Relaxed structures from a DFT study of these cases:
- an O vacancy with added H near the interface of Al2O3 on Si(001)
- an O vacancy near the interface of Al2O3 on Si(001)

They can include metastable forms and reference structures, such as a clean host or a free molecule. Learned potentials proposed many of the starting structures, and made any amorphous part.

A periodic cell (Al54H5O92Si104, net moment 1 μB), relaxed in HSE06:
255
Lattice="10.8885 0 0 0 10.8885 0 0.0498 0.3116 31.9149" pbc="T T T"
O 1.405 4.217 0.088
O 4.005 7.083 0.14
Si 0.2 5.276 0.547
Si 5.987 10.406 0.524
Si 8.354 2.567 0.568
Si 5.084 5.919 0.552
Si 10.674 0.444 0.697
Si 2.528 3.174 0.722
Si 3.011 8.235 0.749
Si 7.718 8.754 0.678
Si 1.352 6.942 1.827
Si 6.847 1.324 1.854
Si 9.533 4.156 1.9
Si 6.778 6.967 1.866
Si 9.477 9.696 1.904
Si 1.406 1.54 1.986
Si 4.085 4.33 1.99
Si 4.287 9.665 2.02
Si 2.822 0.148 3.249
Si 5.497 2.832 3.159
Si 8.179 5.586 3.18
Si 0.015 8.309 3.187
Si 10.872 2.851 3.34
Si 2.689 5.648 3.321
Si 8.189 0.133 3.362
Si 5.521 8.263 3.392
Si 4.137 1.535 4.604
Si 6.834 4.211 4.554
Si 9.536 6.955 4.57
Si 1.399 9.668 4.561
Si 9.545 1.497 4.697
Si 1.364 4.241 4.652
Si 4.084 6.951 4.682
Si 6.864 9.639 4.715
Si 0.056 0.123 5.969
Si 5.474 0.158 5.987
Si 2.754 2.872 5.97
Si 8.175 2.891 5.984
Si 5.474 5.558 5.955
Si 10.893 5.612 5.973
Si 2.732 8.335 5.985
Si 8.229 8.282 6.019
Si 1.399 1.498 7.333
Si 6.83 1.521 7.347
Si 4.116 4.224 7.325
Si 9.546 4.245 7.338
Si 6.831 6.921 7.337
Si 1.382 6.964 7.336
Si 4.101 9.685 7.338
Si 9.592 9.667 7.342
Si 2.75 0.142 8.702
Si 8.22 0.154 8.675
Si 0.022 2.865 8.681
Si 5.463 2.881 8.693
Si 2.763 5.594 8.671
Si 8.197 5.588 8.707
Si 0.045 8.323 8.704
Si 5.47 8.311 8.68
Si 4.109 1.513 10.034
Si 1.395 4.236 10.022
Si 9.56 6.977 10.04
Si 6.855 9.681 10.021
Si 9.554 1.51 10.072
Si 6.839 4.224 10.053
Si 4.121 6.942 10.051
Si 1.393 9.674 10.074
Si 0.024 0.141 11.435
Si 5.517 0.187 11.359
Si 2.736 2.858 11.378
Si 8.168 2.862 11.431
Si 0.039 5.614 11.364
Si 5.525 5.612 11.411
Si 2.747 8.289 11.407
Si 8.208 8.335 11.402
Si 4.166 9.688 12.647
Si 4.164 4.186 12.68
Si 9.533 4.295 12.701
Si 1.371 1.528 12.776
Si 6.826 1.496 12.834
Si 1.37 6.934 12.783
Si 6.896 6.979 12.795
Si 9.539 9.677 12.81
Si 2.815 5.516 13.997
Si 2.81 10.994 14.002
Si 10.821 2.933 14.057
Si 5.516 8.402 14.052
Si 5.443 2.883 14.167
Si 8.271 5.624 14.18
Si 10.86 8.274 14.168
Si 8.183 11.025 14.218
Si 4.143 6.974 15.248
Si 1.429 4.187 15.349
Si 1.423 9.685 15.344
Si 4.054 1.457 15.475
Si 9.471 1.645 15.527
Si 6.85 4.276 15.492
Si 6.818 9.648 15.6
Si 9.587 6.934 15.706
Si 0.455 0.608 16.423
H 6.79 1.527 16.502
Si 2.148 2.281 16.543
Si 5.683 5.934 16.648
Si 2.673 8.153 16.592
Si 5.728 0.489 16.8
Si 0.534 5.8 16.768
Si 8.286 3.164 16.985
Si 7.947 8.116 17.03
O 1.57 7.036 17.139
O 6.785 6.97 17.351
H 4.916 5.342 17.764
O 3.592 8.747 17.763
H 0.217 0.294 17.862
O 2.207 2.388 18.204
O 0.525 5.047 18.234
O 8.45 8.794 18.404
O 5.702 0.561 18.47
O 7.637 2.801 18.493
Al 7.225 1.144 19.329
Al 1.164 3.624 19.285
Al 1.801 0.899 19.353
O 1.66 10.068 19.418
O 8.893 0.585 19.485
Al 3.632 8.543 19.471
O 2.584 4.686 19.651
Al 1.211 6.071 19.75
O 0.471 2.038 19.783
O 7.887 5.572 19.797
O 5.301 7.668 19.806
O 5.533 4.662 19.887
Al 8.637 9.673 19.94
O 2.249 7.546 20.012
Al 6.263 6.24 20.073
O 10.693 7.194 20.075
Al 7.272 3.758 20.198
Al 4.875 0.614 20.392
O 3.181 1.269 20.403
Al 0.861 8.792 20.385
O 6.223 2.083 20.457
O 4.414 9.785 20.465
O 6.97 10.365 20.464
Al 9.88 1.57 20.605
O 0.331 4.666 20.59
Al 9.09 6.629 20.62
Al 3.977 4.44 20.652
O 10.179 9.639 20.812
Al 5.963 8.948 20.922
O 8.82 2.953 20.965
O 8.063 8.119 21.035
O 4.212 3.154 21.827
O 6.193 6.482 21.847
O 3.454 5.553 22.024
O 10.551 0.914 22.103
Al 3.054 1.812 22.109
O 6.911 3.99 22.081
O 1.374 9.162 22.138
O 5.054 0.793 22.226
Al 10.51 4.627 22.163
O 9.082 5.698 22.155
Al 5.828 2.494 22.335
O 1.704 3.074 22.379
Al 10.658 10.004 22.556
O 6.179 9.155 22.716
Al 8.384 3.084 22.832
Al 4.723 6.479 22.786
Al 8.21 8.405 22.856
O 7.381 1.649 22.981
Al 2.271 4.626 22.983
Al 6.678 10.916 23.002
Al 7.24 5.542 23.109
O 0.81 5.632 23.078
O 10.138 3.232 23.201
O 4.001 7.978 23.239
O 9.997 8.242 23.153
O 2.15 0.823 23.253
Al 0.56 1.933 23.335
O 8.351 10.16 23.315
Al 2.43 8.74 23.432
O 5.51 5.555 24.044
Al 0.048 7 23.983
O 7.666 7.131 23.953
O 5.345 2.728 24.142
O 8.053 4.321 24.244
Al 4.963 9.173 24.305
O 10.831 10.623 24.304
O 3.016 4.161 24.494
O 1.487 7.82 24.613
O 5.764 10.781 24.604
O 3.183 9.736 24.734
Al 4.771 4.218 24.802
Al 9.188 10.391 24.883
Al 2.006 0.385 25.018
Al 5.023 1.355 25.167
O 0.998 2.084 25.164
O 10.284 6.115 25.36
O 3.357 1.511 25.632
Al 8.887 5.036 25.583
Al 7.394 7.645 25.643
O 5.701 8.245 25.646
O 8.584 8.969 25.745
Al 2.311 3.093 25.832
O 8.546 0.527 26.212
Al 2.005 8.427 26.236
O 7.724 6.058 26.43
O 1.429 10.202 26.478
O 4.521 4.327 26.56
O 5.813 1.922 26.651
O 1.852 4.843 26.652
O 9.869 4.186 26.805
O 3.467 7.408 26.785
Al 0.276 5.72 26.941
Al 3.411 5.678 27.109
Al 7.338 1.306 27.196
O 0.799 7.492 27.205
Al 5.198 8.081 27.433
Al 8.223 9.707 27.384
O 2.753 2.816 27.713
O 7.226 8.244 27.681
Al 4.723 2.835 27.755
Al 0.401 10.817 27.79
Al 9.656 2.945 27.991
O 9.927 9.687 27.993
O 7.946 2.612 28.162
Al 7.606 6.546 28.162
O 10.613 1.495 28.329
O 5.643 6.498 28.267
O 7.056 10.838 28.257
O 4.689 9.399 28.387
O 9.425 6.857 28.532
Al 10.635 8.098 28.506
O 0.489 5.202 28.699
Al 1.892 4.165 28.781
O 4.415 1.324 28.851
O 3.319 5.228 28.873
Al 2.687 1.51 28.972
O 5.609 3.743 29.012
O 1.783 10.912 28.973
Al 5.448 10.717 29.154
O 7.954 5.191 29.286
Al 5.004 5.369 29.447
Al 7.302 3.599 29.543
Al 9.798 5.38 29.629
O 9.87 3.479 29.678
O 1.625 2.693 29.858
O 0.55 8.566 29.904
Al 10.845 2.064 30.181
Al 1.376 9.923 30.414
O 5.703 10.87 30.869
O 0.376 0.429 31.05
O 5.521 5.572 31.056
O 7.532 3.148 31.172
O 10.264 5.98 31.182
H 8.189 8.688 31.211
H 3.366 2.852 31.546
O 2.583 9.601 31.547
O 9.777 1.989 31.903

A periodic cell (Al54H5O92Si104, charge -1), relaxed in HSE06:
255
Lattice="10.8885 0 0 0 10.8885 0 0.0498 0.3116 31.9149" pbc="T T T"
O 1.394 4.223 0.091
O 3.999 7.096 0.134
Si 0.191 5.286 0.544
Si 5.077 5.93 0.543
Si 5.981 10.417 0.519
Si 8.35 2.579 0.558
Si 10.67 0.459 0.69
Si 2.52 3.183 0.722
Si 3.005 8.248 0.747
Si 7.711 8.764 0.676
Si 6.841 1.339 1.846
Si 1.344 6.955 1.822
Si 9.523 4.169 1.896
Si 6.769 6.979 1.863
Si 9.472 9.71 1.897
Si 1.397 1.552 1.988
Si 4.078 4.343 1.983
Si 4.281 9.678 2.018
Si 2.815 0.16 3.25
Si 5.49 2.846 3.154
Si 8.169 5.599 3.179
Si 0.008 8.323 3.183
Si 10.862 2.865 3.339
Si 2.681 5.661 3.316
Si 8.182 0.147 3.355
Si 5.514 8.277 3.392
Si 4.13 1.552 4.602
Si 6.822 4.225 4.552
Si 1.355 4.257 4.649
Si 9.528 6.971 4.568
Si 1.389 9.681 4.561
Si 9.533 1.511 4.694
Si 4.074 6.966 4.68
Si 6.858 9.656 4.712
Si 0.045 0.138 5.968
Si 5.468 0.177 5.986
Si 2.745 2.889 5.969
Si 8.162 2.904 5.983
Si 5.462 5.573 5.954
Si 10.884 5.629 5.972
Si 2.722 8.349 5.985
Si 8.221 8.299 6.018
Si 1.388 1.515 7.33
Si 4.104 4.243 7.328
Si 9.533 4.26 7.332
Si 6.82 6.939 7.334
Si 1.371 6.981 7.341
Si 4.093 9.703 7.333
Si 9.582 9.684 7.344
Si 6.819 1.54 7.355
Si 2.742 0.16 8.696
Si 8.21 0.169 8.682
Si 5.449 2.903 8.7
Si 10.895 2.881 8.677
Si 2.751 5.612 8.678
Si 8.185 5.603 8.702
Si 0.035 8.343 8.709
Si 5.46 8.33 8.678
Si 4.089 1.533 10.036
Si 1.372 4.252 10.021
Si 9.543 6.992 10.037
Si 6.839 9.699 10.028
Si 9.546 1.527 10.077
Si 6.825 4.25 10.059
Si 4.112 6.966 10.055
Si 1.389 9.696 10.074
Si 0.027 0.163 11.439
Si 5.497 0.209 11.362
Si 2.703 2.871 11.379
Si 8.151 2.879 11.43
Si 0.021 5.634 11.365
Si 5.514 5.642 11.422
Si 2.744 8.317 11.414
Si 8.191 8.342 11.403
Si 4.138 4.202 12.658
Si 9.514 4.312 12.701
Si 4.152 9.72 12.667
Si 1.363 1.541 12.808
Si 6.804 1.519 12.834
Si 1.364 6.953 12.776
Si 6.879 7.009 12.825
Si 9.539 9.682 12.788
Si 2.807 5.54 13.989
Si 2.832 0.151 14.054
Si 10.788 2.952 14.072
Si 5.527 8.474 14.085
Si 8.184 0.141 14.18
Si 5.384 2.898 14.15
Si 8.253 5.627 14.195
Si 10.861 8.293 14.162
Si 4.124 7.023 15.229
Si 1.424 4.202 15.342
Si 1.401 9.72 15.354
Si 9.402 1.655 15.509
Si 6.77 4.302 15.473
Si 4.118 1.45 15.562
Si 6.825 9.757 15.64
Si 9.579 6.955 15.693
Si 0.411 0.652 16.411
Si 2.158 2.288 16.516
Si 5.657 5.99 16.642
Si 2.645 8.171 16.591
Si 7.543 2.541 16.813
Si 0.523 5.809 16.76
Si 5.981 0.69 16.946
Si 7.961 8.16 17.02
O 1.556 7.04 17.141
O 6.79 7.009 17.31
H 7.481 0.258 17.738
H 4.896 5.421 17.774
O 3.582 8.722 17.763
H 0.174 0.345 17.852
O 2.18 2.385 18.185
O 0.5 5.038 18.218
O 8.533 8.739 18.414
O 5.417 0.744 18.545
O 7.657 2.784 18.468
Al 1.773 0.895 19.335
Al 7.232 1.04 19.273
Al 1.175 3.621 19.262
O 1.596 10.071 19.388
Al 3.658 8.491 19.46
O 2.599 4.69 19.608
O 8.928 0.597 19.656
Al 1.218 6.066 19.735
O 0.481 2.056 19.802
O 7.902 5.561 19.781
O 5.309 7.633 19.787
O 5.543 4.636 19.867
Al 8.666 9.675 19.931
O 2.255 7.536 20.012
Al 6.276 6.206 20.061
O 10.703 7.18 20.062
Al 7.316 3.708 20.158
Al 4.825 0.589 20.307
O 6.945 10.299 20.331
O 3.135 1.237 20.413
Al 0.863 8.783 20.374
O 6.364 2.082 20.482
O 4.39 9.744 20.468
Al 3.984 4.422 20.619
O 0.376 4.664 20.59
Al 9.091 6.634 20.597
Al 9.909 1.614 20.664
O 10.188 9.593 20.848
Al 5.96 8.931 20.892
O 8.918 3.051 21.017
O 8.067 8.111 21.033
O 4.226 3.127 21.777
O 6.195 6.471 21.832
O 3.456 5.529 22.009
O 10.586 0.911 22.136
Al 3.061 1.797 22.098
O 6.928 3.99 22.083
Al 10.476 4.592 22.124
O 9.085 5.716 22.149
O 1.397 9.153 22.135
O 5.087 0.776 22.163
Al 5.858 2.478 22.269
O 1.717 3.055 22.389
Al 10.687 9.995 22.557
O 6.183 9.158 22.69
Al 4.725 6.46 22.764
Al 8.229 8.402 22.836
Al 8.389 3.09 22.858
O 7.4 1.646 23.002
Al 2.255 4.621 22.965
Al 6.675 10.92 22.988
Al 7.251 5.541 23.083
O 0.791 5.61 23.061
O 10.151 3.234 23.248
O 4.015 7.961 23.233
O 10.007 8.245 23.174
O 2.18 0.816 23.273
O 8.346 10.152 23.316
Al 0.578 1.938 23.354
Al 2.442 8.717 23.425
O 7.667 7.133 23.937
O 5.511 5.557 24.036
Al 0.055 6.981 23.963
O 5.33 2.717 24.102
O 8.053 4.332 24.252
Al 4.978 9.159 24.283
O 10.849 10.598 24.32
O 3.008 4.165 24.487
O 1.502 7.788 24.602
O 5.751 10.776 24.582
Al 4.771 4.209 24.767
O 3.182 9.698 24.752
Al 9.198 10.374 24.871
Al 2.016 0.371 25.021
Al 5.029 1.356 25.142
O 1.009 2.071 25.184
O 10.297 6.121 25.361
O 3.37 1.501 25.637
Al 8.9 5.045 25.576
Al 7.405 7.643 25.617
O 5.719 8.252 25.642
Al 2.328 3.083 25.82
O 8.593 8.96 25.751
O 8.556 0.514 26.208
Al 2.032 8.431 26.209
O 7.74 6.072 26.427
O 4.534 4.32 26.536
O 1.446 10.2 26.485
O 5.827 1.922 26.628
O 1.864 4.839 26.668
O 9.879 4.195 26.803
O 3.487 7.407 26.774
Al 0.29 5.735 26.933
Al 3.437 5.678 27.09
Al 7.348 1.306 27.179
O 0.821 7.502 27.198
Al 5.215 8.087 27.426
Al 8.232 9.71 27.379
O 2.773 2.816 27.699
Al 4.738 2.836 27.731
O 7.229 8.258 27.703
Al 0.41 10.824 27.778
Al 9.664 2.95 27.978
O 9.938 9.695 27.991
O 7.955 2.614 28.146
Al 7.618 6.56 28.154
O 10.621 1.502 28.321
O 5.654 6.497 28.254
O 7.064 10.848 28.253
O 4.696 9.399 28.387
O 9.437 6.87 28.528
Al 10.653 8.106 28.494
Al 1.903 4.178 28.736
O 0.497 5.216 28.695
O 4.428 1.328 28.84
O 3.335 5.231 28.856
Al 2.701 1.52 28.96
O 5.621 3.745 28.995
O 1.789 10.927 28.971
Al 5.457 10.722 29.144
O 7.963 5.2 29.276
Al 5.015 5.37 29.432
Al 7.316 3.604 29.524
Al 9.807 5.39 29.616
O 9.874 3.485 29.667
O 1.635 2.71 29.836
O 0.557 8.575 29.901
Al 10.859 2.077 30.163
Al 1.378 9.937 30.407
O 5.701 10.876 30.863
O 0.379 0.446 31.044
O 5.515 5.582 31.047
O 7.532 3.158 31.159
O 10.259 5.986 31.176
H 8.176 8.695 31.209
H 3.353 2.856 31.546
O 2.579 9.617 31.548
O 9.775 2.002 31.898

A periodic cell (Al54H4O93Si104), relaxed in r2SCAN:
255
Lattice="10.8885 0 0 0 10.8885 0 0.0498 0.3116 31.9149" pbc="T T T"
O 1.44 4.24 0.037
O 4.03 7.096 0.102
Si 8.371 2.581 0.543
Si 0.232 5.298 0.517
Si 5.101 5.922 0.525
Si 6.004 10.433 0.486
Si 7.734 8.765 0.629
Si 10.695 0.442 0.668
Si 2.559 3.19 0.684
Si 3.037 8.257 0.706
Si 6.864 1.342 1.833
Si 1.377 6.965 1.798
Si 6.8 6.978 1.828
Si 1.429 1.552 1.946
Si 9.56 4.171 1.866
Si 9.491 9.7 1.871
Si 4.099 4.343 1.974
Si 4.308 9.684 1.988
Si 5.511 2.845 3.141
Si 2.839 0.161 3.222
Si 8.2 5.597 3.151
Si 0.03 8.32 3.162
Si 8.204 0.141 3.337
Si 0.005 2.861 3.308
Si 2.703 5.665 3.301
Si 5.539 8.274 3.36
Si 6.851 4.226 4.532
Si 1.413 9.682 4.539
Si 4.151 1.545 4.587
Si 1.378 4.254 4.632
Si 9.552 6.966 4.552
Si 9.562 1.509 4.669
Si 4.101 6.967 4.66
Si 6.876 9.649 4.694
Si 5.487 5.571 5.937
Si 0.067 0.136 5.951
Si 5.486 0.166 5.975
Si 2.766 2.884 5.956
Si 8.191 2.901 5.964
Si 0.016 5.621 5.96
Si 2.744 8.347 5.967
Si 8.24 8.292 6.004
Si 1.407 1.509 7.322
Si 6.846 1.531 7.334
Si 4.128 4.237 7.312
Si 9.554 4.255 7.329
Si 6.84 6.932 7.326
Si 1.393 6.976 7.324
Si 4.108 9.694 7.331
Si 9.602 9.681 7.328
Si 2.752 0.152 8.697
Si 8.23 0.163 8.673
Si 0.028 2.874 8.676
Si 5.477 2.893 8.679
Si 2.772 5.604 8.665
Si 8.203 5.599 8.702
Si 0.052 8.337 8.693
Si 5.475 8.315 8.676
Si 4.118 1.527 10.02
Si 1.397 4.248 10.016
Si 9.562 6.997 10.034
Si 6.858 9.687 10.018
Si 9.563 1.519 10.077
Si 6.844 4.234 10.054
Si 4.125 6.948 10.059
Si 1.392 9.683 10.077
Si 5.512 0.191 11.351
Si 2.744 2.867 11.367
Si 8.173 2.873 11.437
Si 0.04 5.634 11.357
Si 5.529 5.612 11.425
Si 2.746 8.298 11.415
Si 8.207 8.344 11.411
Si 0.027 0.148 11.454
Si 4.15 4.191 12.693
Si 9.538 4.32 12.702
Si 4.165 9.699 12.655
Si 1.402 1.533 12.777
Si 6.822 1.493 12.826
Si 1.364 6.942 12.793
Si 6.899 6.983 12.813
Si 9.525 9.687 12.834
Si 10.866 2.971 14.025
Si 2.811 5.532 14.019
Si 2.826 10.997 14.04
Si 5.51 8.412 14.06
Si 8.159 0.156 14.247
Si 5.425 2.855 14.163
Si 8.28 5.635 14.21
Si 10.853 8.282 14.187
Si 4.116 7.015 15.264
Si 1.444 4.194 15.382
Si 1.403 9.701 15.368
Si 9.52 1.693 15.465
Si 6.79 4.289 15.462
Si 4.068 1.446 15.551
Si 6.781 9.642 15.643
Si 9.578 6.966 15.75
Si 0.421 0.616 16.443
Si 2.147 2.273 16.592
Si 5.632 5.928 16.644
Si 2.645 8.182 16.634
Si 0.52 5.806 16.788
Si 7.914 2.8 16.88
Si 5.623 0.358 16.988
Si 7.9 8.122 17.085
O 6.954 1.415 17.171
O 1.568 7.031 17.171
O 6.793 6.902 17.334
H 4.845 5.325 17.739
H 0.057 0.288 17.843
O 3.564 8.791 17.805
O 2.238 2.363 18.248
O 0.442 5.025 18.232
O 7.969 3.106 18.5
O 8.293 8.835 18.475
O 5.476 0.361 18.668
Al 7.141 1.379 19.079
Al 1.139 3.614 19.27
O 1.464 10.06 19.305
Al 1.726 0.862 19.365
Al 3.696 8.358 19.481
O 8.675 0.637 19.573
O 2.573 4.694 19.555
O 5.392 7.667 19.592
O 0.38 2.036 19.678
O 5.516 4.693 19.832
O 7.914 5.634 19.823
Al 1.194 6.053 19.771
Al 6.259 6.23 19.971
O 2.229 7.511 19.994
Al 8.464 9.725 20.028
O 10.677 7.185 20.082
Al 7.439 3.846 20.225
Al 0.792 8.8 20.346
Al 4.784 0.221 20.419
O 3.129 1.039 20.422
O 6.431 2.279 20.368
Al 9.82 1.605 20.587
Al 3.96 4.434 20.571
O 0.386 4.64 20.619
Al 9.09 6.676 20.69
O 4.296 9.45 20.736
O 6.787 10.261 20.746
O 10.07 9.628 20.779
O 8.99 3.126 21.073
O 8.016 8.105 21.108
Al 5.966 8.639 21.109
O 4.184 3.1 21.678
O 6.055 6.648 21.751
O 10.597 0.911 21.995
O 3.397 5.505 21.974
O 5.058 0.798 22.111
Al 3.064 1.736 22.079
O 6.92 4.066 22.072
Al 10.426 4.492 22.133
O 1.314 9.197 22.088
Al 5.839 2.509 22.166
O 9.072 5.696 22.192
O 1.683 2.956 22.38
Al 10.569 10.019 22.504
Al 4.616 6.477 22.756
Al 6.683 10.874 22.79
O 7.37 1.645 22.873
Al 8.36 3.081 22.926
Al 2.206 4.552 22.925
Al 8.197 8.414 22.927
O 6.218 9.051 22.873
O 0.75 5.549 23.063
Al 7.223 5.558 23.125
O 3.954 7.989 23.239
O 9.986 8.244 23.151
O 8.387 10.195 23.214
O 2.229 0.733 23.292
O 10.119 3.156 23.33
Al 0.519 1.792 23.397
Al 2.41 8.827 23.384
Al 0.05 6.97 23.933
O 5.351 2.756 24.016
O 5.491 5.577 23.969
O 7.676 7.098 23.984
O 10.746 10.793 24.214
O 8.004 4.316 24.285
Al 4.995 9.169 24.318
O 3.017 4.149 24.426
O 1.469 7.854 24.546
O 5.78 10.812 24.509
Al 4.767 4.222 24.726
O 3.21 9.703 24.804
Al 9.132 10.495 24.821
Al 2.164 0.431 25.075
Al 5.12 1.403 25.09
O 1.081 2.048 25.206
O 10.271 6.148 25.347
Al 8.888 5.054 25.585
O 3.473 1.568 25.66
Al 7.405 7.662 25.664
O 5.712 8.25 25.669
O 8.54 9.05 25.675
Al 2.334 3.145 25.816
O 8.577 0.612 26.187
Al 2.039 8.463 26.157
O 7.728 6.069 26.447
O 1.428 10.241 26.424
O 4.518 4.352 26.496
O 5.889 2.009 26.577
O 1.857 4.889 26.564
O 9.888 4.211 26.801
O 3.48 7.426 26.763
Al 0.296 5.754 26.906
Al 3.397 5.698 27.058
Al 7.371 1.365 27.181
O 0.828 7.53 27.157
Al 8.239 9.746 27.349
Al 5.183 8.092 27.427
O 2.749 2.867 27.703
Al 4.741 2.86 27.678
O 7.279 8.274 27.672
Al 0.407 10.86 27.731
O 9.944 9.715 27.947
Al 9.681 2.978 27.99
O 7.973 2.645 28.181
Al 7.631 6.577 28.17
O 7.065 10.877 28.212
O 10.625 1.52 28.324
O 5.674 6.539 28.278
O 4.695 9.414 28.388
O 9.462 6.873 28.504
Al 10.665 8.127 28.459
O 0.528 5.229 28.674
O 4.44 1.345 28.773
Al 1.915 4.183 28.819
O 3.328 5.263 28.837
Al 2.71 1.529 28.93
O 1.799 10.933 28.923
O 5.613 3.769 28.96
Al 5.466 10.748 29.113
O 7.977 5.223 29.3
Al 5.008 5.39 29.415
Al 7.296 3.636 29.529
Al 9.832 5.409 29.608
O 9.919 3.514 29.679
O 1.66 2.693 29.868
O 0.568 8.572 29.878
Al 10.867 2.076 30.166
Al 1.402 9.936 30.363
O 5.713 10.92 30.833
O 0.397 0.431 31.02
O 5.525 5.549 31.036
O 7.538 3.159 31.153
O 10.293 6.022 31.161
H 8.203 8.702 31.159
H 3.425 2.88 31.52
O 2.62 9.622 31.496
O 9.789 1.99 31.88
